Relaxed surfaces of AuPdSn2 (P-3m1)

Miller indices refer to the conventional cell with roughly a = 4.2 Å, c = 5.5 Å. A slab's termination, or an adsorbate's site, needn't be the most stable one. Unless it was free, the lattice is the bulk crystal's, which may come from another functional.

A (10-10) slab (2 Au, 2 Pd and 4 Sn atoms), relaxed in RPBE:
8
Lattice="4.2674 0 0 0 5.7571 0 0 0 20.4394" pbc="T T F"
Sn 0 4.348 7.403
Pd 2.134 2.994 8.452
Au 2.134 0.073 8.55
Sn 0 1.622 9.449
Sn 2.134 4.136 10.991
Au 0 5.684 11.889
Pd 0 2.763 11.988
Sn 2.134 1.409 13.036

A (10-10) slab with C added as an adsorbate (4 Au, 1 C, 4 Pd and 8 Sn atoms), relaxed in RPBE with the first 8 atoms held:
17
Lattice="4.2674 5.7571 0 -4.2674 5.7571 0 0 0 20.4394" pbc="T T F"
Sn 0 4.348 6.153
Sn 0 10.105 6.153
Pd -2.134 2.994 7.202
Pd 2.134 2.994 7.202
Au -2.134 5.83 7.3
Au 2.134 5.83 7.3
Sn 0 1.622 8.199
Sn 0 7.379 8.199
Sn 2.134 4.259 9.699
Sn -2.134 3.913 9.802
Au -0.088 5.572 10.736
Au 0.088 11.329 10.736
Pd 0.162 2.625 10.827
Pd -0.162 8.382 10.827
C -2.134 8.453 11.367
Sn 2.134 7.097 11.727
Sn -2.134 6.547 12.473

A (10-10) slab (4 Au, 4 Pd and 8 Sn atoms), relaxed in RPBE with the first 8 atoms held:
16
Lattice="4.2674 5.7571 0 -4.2674 5.7571 0 0 0 20.4394" pbc="T T F"
Sn 0 4.348 6.153
Sn 0 10.105 6.153
Pd -2.134 2.994 7.202
Pd 2.134 2.994 7.202
Au -2.134 5.83 7.3
Au 2.134 5.83 7.3
Sn 0 1.622 8.199
Sn 0 7.379 8.199
Sn -2.134 4.113 9.739
Sn 2.134 4.113 9.739
Au 0 5.662 10.63
Au 0 11.419 10.633
Pd 0 2.744 10.738
Pd 0 8.501 10.739
Sn -2.133 7.134 11.776
Sn 2.133 7.134 11.776

A (10-10) slab with CH3 added as an adsorbate (4 Au, 1 C, 3 H, 4 Pd and 8 Sn atoms), relaxed in RPBE with the first 8 atoms held:
20
Lattice="4.2674 5.7571 0 -4.2674 5.7571 0 0 0 20.4394" pbc="T T F"
Sn 0 4.348 6.153
Sn 0 10.105 6.153
Pd -2.134 2.994 7.202
Pd 2.134 2.994 7.202
Au -2.134 5.83 7.3
Au 2.134 5.83 7.3
Sn 0 1.622 8.199
Sn 0 7.379 8.199
Sn -2.131 4.134 9.738
Sn 2.136 4.095 9.741
Au 0.006 5.639 10.709
Au -0.001 11.395 10.712
Pd -0.027 2.732 10.775
Pd 0.032 8.49 10.774
Sn -2.131 7.141 11.76
Sn 2.136 7.079 11.829
C 2.131 6.778 14.029
H 2.059 5.704 14.245
H 3.06 7.18 14.452
H 1.266 7.3 14.458
